Relaxed structures from a DFT study of F on O's site in amorphous In-Ga-Zn oxide (In:Ga:Zn = 1:3:2)

They can include metastable forms and reference structures, such as a clean host or a free molecule. Learned potentials proposed many of the starting structures, and made any amorphous part.

A periodic cell (FGa36In12O95Zn24, charge +1), relaxed in r2SCAN:
168
Lattice="12.808 0 0 0 12.808 0 0 0 12.808" pbc="T T T"
O 0.505 2.807 0.193
O 1.566 9.727 0.231
Ga 1.857 7.908 0.298
Ga 4.827 4.781 0.371
O 10.527 1.624 0.547
O 7.832 12.559 0.579
O 9.962 4.528 0.802
O 10.339 7.813 0.763
O 4.788 9.541 0.783
In 1.666 1.012 0.889
O 7.849 2.294 0.857
Ga 8.086 10.809 0.88
O 5.134 0.34 1.134
O 5.117 6.442 1.187
O 12.083 10.681 1.419
O 2.658 11.995 1.417
In 10.896 12.45 1.509
Ga 6.831 0.911 1.587
O 5.465 3.538 1.583
O 7.94 7.058 1.631
Ga 10.039 2.933 1.789
Zn 9.635 6.146 1.823
Ga 0.492 3.594 1.962
O 2.429 7.702 2.041
O 2.137 2.668 2.143
O 9.499 10.873 2.09
O 0.129 0.291 2.222
Zn 0.966 11.238 2.23
In 10.871 9.197 2.292
O 7.048 10.32 2.314
Ga 6.426 6.699 2.523
Ga 4.093 12.426 2.498
Ga 5.359 9.597 2.604
O 0.729 5.224 2.7
O 11.696 3.052 2.796
O 12.389 7.964 2.896
In 3.954 3.056 2.979
Zn 7.012 3.495 3.025
Zn 2.465 6.007 3.11
O 10.232 0.68 3.216
O 8.907 3.007 3.304
Ga 1.312 8.447 3.308
O 6.963 0.903 3.407
O 5.732 8.055 3.509
O 4.489 10.95 3.479
O 3.821 0.99 3.721
O 3.937 5.019 3.713
O 10.055 5.864 3.68
Ga 8.299 10.437 3.744
O 6.918 5.438 3.836
O 1.336 10.185 3.791
O 9.563 9.088 3.927
In 12.182 1.119 4.029
Ga 8.678 1.078 4.118
In 12.254 6.263 4.142
O 5.581 3.072 4.428
Zn 10.574 3.791 4.486
O 1.6 7.164 4.628
Ga 8.538 5.754 4.811
O 1.116 1.956 4.906
O 8.708 11.963 4.918
Zn 5.527 1.215 5.031
O 12.099 11.99 4.992
Ga 5.193 4.862 5.11
Ga 2.6 1.021 5.228
O 7.107 9.969 5.171
Ga 0.783 11.022 5.365
O 4.178 8.869 5.546
O 2.33 12.028 5.516
O 11.29 2.218 5.622
O 12.033 4.79 5.553
O 11.452 7.675 5.637
Zn 6.095 8.355 5.564
Ga 9.785 8.421 5.601
In 4.1 10.865 5.664
O 8.391 1.609 5.913
O 9.197 4.416 5.869
O 8.335 7.281 5.888
Zn 10.491 11.628 5.93
O 5.657 12.334 6.006
Zn 0.338 3.309 6.103
Ga 7.292 11.518 6.149
In 2.913 7.404 6.288
O 3.897 1.463 6.447
O 6.497 4.71 6.438
O 4.19 5.769 6.462
Zn 7.718 3.299 6.632
O 9.914 9.919 6.694
Ga 10.038 1.692 6.815
O 0.552 9.914 6.791
Ga 12.551 8.242 6.937
Zn 10.651 4.846 7.193
O 1.849 3.737 7.265
O 1.079 7.071 7.412
O 10.47 0.063 7.539
O 6.361 7.874 7.505
Ga 4.06 0.218 7.807
O 3.757 11.222 7.842
Ga 8.044 7.046 7.885
O 7.692 11.304 7.942
O 9.862 6.422 7.998
In 5.383 5.063 8.145
Zn 0.993 5.265 8.096
O 9.795 2.927 8.158
O 3.358 8.279 8.19
O 12.159 4.231 8.268
Ga 9.098 10.169 8.313
Ga 2.479 2.77 8.636
O 6.988 2.975 8.621
O 11.832 8.66 8.601
O 2.572 0.92 8.762
Ga 5.049 7.998 8.787
Zn 0.189 10.255 8.772
O 5.391 0.561 9.023
O 7.28 5.789 9.04
O 4.192 3.458 9.079
O 8.812 8.521 9.087
Ga 10.491 7.577 9.257
Zn 1.763 7.842 9.256
Ga 10.487 0.106 9.375
Ga 3.443 10.296 9.431
F 0.014 12.086 9.386
Zn 7.025 12.352 9.441
Ga 8.577 2.625 9.456
Ga 5.553 2.309 9.567
O 10.038 11.098 9.639
Ga 12.125 3.154 9.708
O 4.866 6.378 9.748
O 1.717 9.705 9.8
O 8.7 0.761 9.945
O 1.55 6.003 9.916
O 5.033 9.453 9.902
O 1.195 2.829 10.089
O 11.416 1.494 10.213
In 1.759 0.224 10.519
Zn 3.292 5.939 10.833
Ga 6.876 6.159 10.802
O 11.124 6.863 10.796
Zn 12.805 5.726 11.03
O 3.369 11.569 11.009
O 11.541 4.229 11.131
Zn 6.468 9.803 11.148
O 8.804 3.21 11.187
O 6.444 11.693 11.16
O 6.011 1.905 11.297
Ga 10.018 10.558 11.415
O 8.624 6.122 11.548
O 11.578 9.618 11.558
O 6.466 7.851 11.725
In 4.877 0.198 11.762
Zn 2.129 3.206 11.82
Ga 9.836 4.729 11.753
O 6.056 4.823 11.783
O 2.964 1.354 11.957
O 3.302 7.59 11.977
In 8.893 1.033 12.1
Zn 12.02 1.616 12.099
O 0.467 12.742 12.133
Ga 11.598 7.905 12.238
O 8.473 9.765 12.181
O 10.287 12.166 12.205
Zn 7.015 3.291 12.285
O 3.219 4.665 12.322
Zn 0.102 10.799 12.367
O 0.369 7.023 12.521
Zn 8.398 7.729 12.691
Ga 4.91 7.859 12.794
Zn 3.231 10.595 12.785

A periodic cell (FGa36In12O95Zn24, charge +1), relaxed in HSE06:
168
Lattice="12.808 0 0 0 12.808 0 0 0 12.808" pbc="T T T"
O 0.501 2.796 0.208
O 1.567 9.725 0.227
Ga 1.852 7.909 0.301
Ga 4.836 4.787 0.372
O 10.524 1.617 0.56
O 7.819 12.537 0.567
O 7.82 2.263 0.819
O 9.963 4.522 0.811
O 10.344 7.823 0.773
O 4.793 9.534 0.785
In 1.654 1.007 0.896
Ga 8.101 10.802 0.892
O 5.134 0.321 1.127
O 5.132 6.44 1.193
O 12.079 10.679 1.433
O 2.65 12 1.42
In 10.897 12.444 1.526
Ga 6.829 0.891 1.578
O 5.458 3.541 1.582
O 7.942 7.056 1.639
Ga 10.064 2.935 1.795
Zn 9.638 6.146 1.827
Ga 0.497 3.584 1.974
O 2.405 7.693 2.043
O 2.142 2.661 2.138
O 9.507 10.867 2.096
O 0.121 0.29 2.225
Zn 0.965 11.241 2.236
In 10.878 9.194 2.296
O 7.065 10.309 2.321
Ga 6.434 6.701 2.533
Ga 4.089 12.421 2.491
Ga 5.371 9.601 2.602
O 0.717 5.211 2.716
O 11.704 3.042 2.803
O 12.376 7.957 2.92
In 3.956 3.053 2.966
Zn 7.007 3.491 3.034
Zn 2.451 6.001 3.124
O 10.237 0.669 3.225
O 8.908 2.995 3.284
Ga 1.3 8.436 3.313
O 6.971 0.908 3.392
O 5.732 8.059 3.503
O 4.494 10.95 3.467
O 3.814 0.988 3.703
O 3.919 4.995 3.721
O 10.058 5.853 3.684
O 6.924 5.439 3.843
O 1.315 10.173 3.788
Ga 8.311 10.43 3.751
O 9.588 9.099 3.934
In 12.178 1.112 4.033
Ga 8.679 1.082 4.11
In 12.248 6.257 4.15
O 5.567 3.062 4.414
Zn 10.571 3.787 4.497
O 1.604 7.167 4.633
Ga 8.544 5.757 4.813
O 1.112 1.94 4.895
O 8.706 11.96 4.914
Zn 5.517 1.203 5.017
O 12.107 11.997 5.002
Ga 5.175 4.841 5.113
Ga 2.595 1.007 5.205
O 7.135 9.956 5.178
Ga 0.782 11.019 5.356
O 4.172 8.89 5.544
O 2.332 12.016 5.493
O 11.292 2.212 5.619
O 12.033 4.788 5.554
O 11.454 7.666 5.65
Zn 6.084 8.37 5.563
Ga 9.796 8.425 5.605
In 4.1 10.877 5.657
O 8.402 1.616 5.898
O 9.192 4.419 5.871
O 8.358 7.277 5.893
Zn 10.491 11.635 5.929
O 5.664 12.311 5.971
Zn 0.347 3.304 6.087
Ga 7.297 11.511 6.143
In 2.922 7.414 6.279
O 3.883 1.435 6.427
O 6.458 4.665 6.449
O 4.194 5.789 6.449
Zn 7.734 3.304 6.667
O 9.927 9.923 6.695
Ga 10.038 1.693 6.808
O 0.554 9.911 6.776
Ga 12.563 8.241 6.932
Zn 10.647 4.852 7.201
O 1.831 3.732 7.277
O 1.092 7.074 7.398
O 10.467 0.074 7.545
O 6.363 7.874 7.499
Ga 4.036 0.228 7.81
O 3.744 11.237 7.836
Ga 8.047 7.064 7.891
O 7.707 11.313 7.933
O 9.854 6.424 8.013
In 5.369 5.082 8.137
Zn 0.979 5.269 8.099
O 9.775 2.915 8.151
O 3.37 8.291 8.168
O 12.144 4.243 8.293
Ga 9.115 10.188 8.31
O 7.005 2.985 8.643
O 11.845 8.664 8.589
Ga 2.471 2.786 8.653
O 2.586 0.942 8.797
Ga 5.05 7.995 8.778
Zn 0.216 10.261 8.751
O 5.414 0.58 8.955
O 4.196 3.464 9.047
O 7.258 5.822 9.044
O 8.828 8.539 9.071
Ga 10.499 7.592 9.244
Zn 1.778 7.842 9.232
Ga 10.47 0.13 9.375
Ga 3.452 10.293 9.414
F 0.081 12.091 9.375
Zn 7.013 12.357 9.428
Ga 5.546 2.31 9.531
Ga 8.585 2.62 9.471
O 10.039 11.12 9.648
Ga 12.136 3.169 9.73
O 4.836 6.379 9.723
O 1.736 9.702 9.785
O 1.542 6.017 9.916
O 5.037 9.452 9.883
O 8.703 0.767 9.973
O 1.2 2.866 10.1
O 11.423 1.502 10.21
In 1.781 0.206 10.536
Zn 3.283 5.939 10.84
Ga 6.895 6.158 10.813
O 11.124 6.897 10.788
Zn 12.792 5.757 11.029
O 3.379 11.571 11.008
O 11.534 4.248 11.137
Zn 6.457 9.808 11.143
O 6.415 11.7 11.14
O 8.803 3.208 11.194
O 5.952 1.908 11.268
Ga 10.013 10.573 11.421
O 8.635 6.119 11.557
O 11.563 9.63 11.573
O 6.461 7.847 11.725
In 4.873 0.199 11.771
Zn 2.133 3.193 11.844
Ga 9.831 4.716 11.769
O 6.065 4.836 11.792
O 2.953 1.337 11.975
O 3.305 7.58 11.999
In 8.897 1.025 12.124
Zn 12.019 1.592 12.107
O 0.474 12.739 12.132
Zn 6.99 3.264 12.248
Ga 11.588 7.918 12.238
O 8.473 9.773 12.186
O 10.284 12.167 12.232
O 3.235 4.655 12.321
Zn 0.095 10.796 12.381
O 0.357 7.041 12.527
Zn 8.397 7.729 12.699
Ga 4.914 7.851 12.804
Zn 3.229 10.59 12.789

A periodic cell (FGa36In12O95Zn24, charge -1), relaxed in r2SCAN:
168
Lattice="12.808 0 0 0 12.808 0 0 0 12.808" pbc="T T T"
O 0.536 2.872 0.22
Ga 4.799 4.806 0.3
Ga 1.843 7.837 0.277
O 1.608 9.675 0.255
O 10.502 1.618 0.391
O 7.926 12.69 0.532
In 1.582 0.995 0.815
O 10.375 7.71 0.787
O 4.832 9.553 0.778
Ga 8.18 10.916 0.83
O 9.962 4.396 0.911
O 5.249 0.337 1.205
O 7.795 2.482 1.234
O 5.132 6.447 1.182
O 12.115 10.599 1.379
O 2.697 12.014 1.38
In 10.978 12.431 1.396
O 5.351 3.567 1.523
Ga 6.965 0.877 1.728
O 7.98 6.994 1.683
Ga 9.9 2.692 1.873
Zn 9.657 6.033 1.891
Ga 0.466 3.564 2.02
O 2.389 7.623 2.031
O 9.555 10.885 2.091
Zn 1.023 11.156 2.115
O 0.124 0.235 2.179
O 2.076 2.588 2.207
In 10.882 9.158 2.27
O 7.106 10.452 2.27
Ga 6.43 6.704 2.533
Ga 4.102 12.447 2.489
Ga 5.451 9.669 2.579
O 11.684 2.983 2.809
O 0.694 5.167 2.829
O 10.085 0.83 2.886
In 3.929 3.05 2.942
Zn 7.022 3.475 2.959
O 12.35 7.903 2.969
Zn 2.434 5.979 3.151
Ga 1.283 8.393 3.294
O 7.088 0.847 3.548
O 8.901 3.073 3.512
O 5.808 8.122 3.481
O 4.519 10.971 3.466
O 3.821 0.999 3.722
O 3.891 4.985 3.746
O 1.364 10.143 3.724
Ga 8.383 10.528 3.716
O 10.044 5.855 3.787
In 12.103 1.103 3.939
O 6.88 5.447 3.869
O 9.608 9.13 3.945
Ga 8.838 1.186 4.311
In 12.233 6.209 4.252
O 5.585 3.079 4.368
Zn 10.501 3.756 4.56
O 1.62 7.16 4.648
O 12.09 11.951 4.836
O 1.013 1.871 4.947
Ga 8.492 5.729 4.888
O 8.85 12.028 4.93
Zn 5.584 1.238 4.99
Ga 5.193 4.87 5.094
O 7.155 10.093 5.119
Ga 2.576 1.011 5.196
O 10.668 1.851 5.311
Ga 0.796 11.03 5.26
O 2.349 12.011 5.443
O 11.992 4.618 5.629
Zn 6.205 8.436 5.553
Ga 9.787 8.41 5.607
O 4.266 8.917 5.572
O 11.458 7.642 5.712
In 4.165 10.919 5.658
O 8.273 7.332 5.858
Zn 10.586 11.601 5.948
O 9.164 4.448 6.025
O 5.681 12.394 5.996
Zn 0.481 3.284 6.138
Ga 7.358 11.65 6.115
O 8.236 1.509 6.193
In 2.962 7.486 6.296
O 3.833 1.494 6.434
O 6.46 4.672 6.443
O 4.241 5.855 6.455
Zn 7.658 3.264 6.665
O 9.959 9.893 6.723
O 0.523 10.026 6.754
Ga 9.999 1.588 7.001
Ga 12.558 8.361 6.958
O 1.907 3.865 7.293
Zn 10.656 4.953 7.27
O 1.118 7.187 7.354
O 6.38 7.979 7.532
O 10.527 12.752 7.562
F 12.429 2.134 7.669
Ga 4.033 0.302 7.827
O 3.784 11.296 7.823
O 9.849 6.597 7.938
Ga 8.04 7.177 7.949
O 7.657 11.31 7.903
Zn 1.035 5.383 8.06
In 5.395 5.059 8.168
O 3.355 8.422 8.233
O 9.947 2.923 8.316
Ga 9.118 10.278 8.319
O 12.082 4.734 8.613
Ga 2.425 2.83 8.687
O 6.96 3.129 8.713
O 11.965 8.711 8.677
O 2.522 0.959 8.791
Ga 5.049 8.008 8.805
Zn 0.17 10.609 8.775
O 5.369 0.628 9.035
O 4.175 3.465 9.089
O 7.279 5.9 9.076
O 8.847 8.623 9.147
Ga 10.543 7.678 9.242
Zn 1.634 8.001 9.235
Ga 11.458 12.506 9.186
Ga 11.972 3.014 9.336
Ga 3.479 10.281 9.357
Zn 7 12.371 9.413
Ga 8.551 2.63 9.495
Ga 5.549 2.354 9.643
O 4.797 6.381 9.699
O 1.691 9.884 9.742
O 10.003 11.155 9.676
O 8.418 0.837 9.901
O 1.515 6.157 9.873
O 5.063 9.462 9.926
O 1.123 2.998 10.048
O 11.473 1.361 10.179
In 1.84 0.149 10.556
Zn 12.625 5.554 10.627
O 11.083 6.802 10.743
Zn 3.214 6.007 10.79
Ga 6.943 6.124 10.868
O 3.47 11.565 11.029
O 11.407 4.028 11.109
Zn 6.513 9.794 11.16
O 6.489 11.687 11.181
O 8.733 3.144 11.275
Ga 10.024 10.42 11.348
O 5.891 1.962 11.395
O 11.568 9.469 11.554
O 8.652 6.067 11.651
O 6.489 7.818 11.739
In 4.934 0.181 11.839
In 9.085 0.839 11.834
Zn 2.104 3.24 11.762
O 6.101 4.772 11.787
Ga 9.781 4.613 11.873
O 2.937 1.379 11.962
Zn 11.861 2.252 11.971
O 3.326 7.619 11.978
O 0.554 12.55 12.09
Ga 11.622 7.745 12.231
O 8.469 9.722 12.215
O 3.193 4.711 12.259
Zn 0.114 10.662 12.29
O 10.272 11.958 12.268
Zn 7.014 3.182 12.424
O 0.401 6.919 12.471
Zn 8.43 7.709 12.761
Ga 4.93 7.868 12.798
Zn 3.253 10.572 12.76

A periodic cell (FGa36In12O95Zn24, charge -1), relaxed in HSE06:
168
Lattice="12.808 0 0 0 12.808 0 0 0 12.808" pbc="T T T"
Ga 4.934 7.864 -0.001
O 0.533 2.864 0.231
Ga 4.799 4.815 0.299
Ga 1.837 7.841 0.288
O 1.61 9.677 0.261
O 10.495 1.615 0.398
O 7.906 12.671 0.536
In 1.569 0.989 0.817
O 10.377 7.72 0.796
O 4.838 9.547 0.78
Ga 8.195 10.907 0.838
O 9.96 4.388 0.923
O 5.245 0.326 1.197
O 7.77 2.468 1.222
O 5.143 6.447 1.188
O 12.11 10.597 1.39
O 2.687 12.022 1.386
In 10.978 12.422 1.41
O 5.332 3.569 1.512
Ga 6.955 0.869 1.724
O 7.977 6.983 1.688
Ga 9.919 2.689 1.882
Zn 9.658 6.031 1.894
Ga 0.469 3.554 2.03
O 2.361 7.612 2.04
O 9.562 10.877 2.097
Zn 1.021 11.156 2.119
O 0.113 0.235 2.176
O 2.077 2.582 2.201
In 10.889 9.156 2.275
O 7.121 10.434 2.273
Ga 6.432 6.706 2.545
Ga 4.096 12.449 2.482
Ga 5.459 9.674 2.576
O 11.689 2.967 2.809
O 0.675 5.154 2.846
O 10.092 0.822 2.889
In 3.925 3.047 2.927
Zn 7.021 3.458 2.956
O 12.333 7.896 2.997
Zn 2.413 5.971 3.17
Ga 1.265 8.383 3.302
O 7.091 0.846 3.537
O 8.905 3.06 3.497
O 5.802 8.127 3.476
O 4.526 10.978 3.453
O 3.814 1 3.71
O 1.341 10.132 3.722
Ga 8.39 10.519 3.72
O 3.866 4.959 3.754
O 10.042 5.844 3.79
In 12.104 1.102 3.941
O 6.873 5.455 3.888
O 9.622 9.131 3.945
Ga 8.834 1.181 4.301
O 5.576 3.072 4.337
In 12.217 6.197 4.261
Zn 10.486 3.746 4.577
O 1.617 7.164 4.655
O 12.098 11.961 4.839
O 1.013 1.868 4.94
Ga 8.496 5.736 4.888
O 8.847 12.022 4.923
Zn 5.583 1.234 4.972
Ga 5.182 4.856 5.084
O 7.172 10.083 5.122
Ga 2.571 1.003 5.181
O 10.673 1.844 5.307
Ga 0.794 11.028 5.253
O 2.347 12.005 5.421
O 11.986 4.611 5.632
Ga 9.792 8.415 5.607
Zn 6.183 8.452 5.553
O 4.25 8.947 5.564
In 4.162 10.939 5.644
O 11.452 7.627 5.725
O 8.296 7.327 5.869
Zn 10.587 11.609 5.943
O 9.14 4.449 6.022
O 5.688 12.381 5.967
Zn 0.496 3.287 6.136
Ga 7.361 11.644 6.108
O 8.237 1.509 6.17
In 2.965 7.506 6.282
O 3.819 1.475 6.425
O 4.252 5.898 6.421
O 6.387 4.594 6.465
Zn 7.67 3.263 6.717
O 9.97 9.896 6.717
O 0.512 10.021 6.738
Ga 12.566 8.353 6.948
Ga 9.984 1.578 6.984
O 1.913 3.876 7.305
Zn 10.637 4.925 7.292
O 1.136 7.195 7.343
O 6.374 7.977 7.52
O 10.533 12.759 7.56
F 12.477 2.135 7.682
Ga 4.03 0.313 7.831
O 3.783 11.314 7.807
O 7.679 11.321 7.893
O 9.824 6.56 7.973
Ga 8.033 7.182 7.954
Zn 1.036 5.395 8.074
In 5.348 5.081 8.15
O 3.356 8.461 8.21
O 9.936 2.911 8.286
Ga 9.136 10.288 8.312
O 12.087 4.727 8.622
Ga 2.445 2.837 8.688
O 7.015 3.117 8.735
O 11.968 8.693 8.661
O 2.541 0.97 8.826
Ga 5.041 8.007 8.788
Zn 0.175 10.611 8.751
O 5.402 0.641 8.986
O 4.202 3.455 9.063
O 7.223 5.935 9.085
O 8.856 8.627 9.116
Ga 10.54 7.674 9.227
Zn 1.633 8.022 9.214
Ga 11.47 12.532 9.182
Ga 12.054 3.016 9.348
Ga 3.485 10.268 9.313
Zn 7.017 12.382 9.409
Ga 8.596 2.607 9.514
Ga 5.579 2.353 9.614
O 4.719 6.388 9.644
O 1.704 9.911 9.729
O 10.016 11.152 9.676
O 8.446 0.826 9.944
O 1.493 6.191 9.877
O 5.061 9.46 9.905
O 1.155 3.039 10.048
O 11.508 1.388 10.17
In 1.883 0.133 10.58
Zn 12.607 5.58 10.632
O 11.076 6.833 10.743
Zn 3.187 6.021 10.8
Ga 6.97 6.12 10.885
O 3.497 11.574 11.046
O 11.41 4.046 11.127
Zn 6.501 9.795 11.148
O 6.484 11.688 11.167
O 8.74 3.139 11.288
O 5.877 1.954 11.371
Ga 10.024 10.436 11.351
O 11.559 9.483 11.567
O 8.666 6.06 11.662
O 6.483 7.812 11.737
In 4.951 0.179 11.844
Zn 2.113 3.229 11.788
O 6.101 4.785 11.791
In 9.066 0.835 11.877
Ga 9.783 4.599 11.891
O 2.933 1.375 11.984
Zn 11.846 2.27 11.981
O 3.326 7.617 12.003
O 0.572 12.544 12.079
Ga 11.613 7.762 12.232
O 8.473 9.726 12.217
O 3.2 4.713 12.254
Zn 0.116 10.662 12.299
O 10.255 11.96 12.292
Zn 6.997 3.174 12.408
O 0.388 6.941 12.485
Zn 8.431 7.71 12.773
Zn 3.253 10.571 12.766
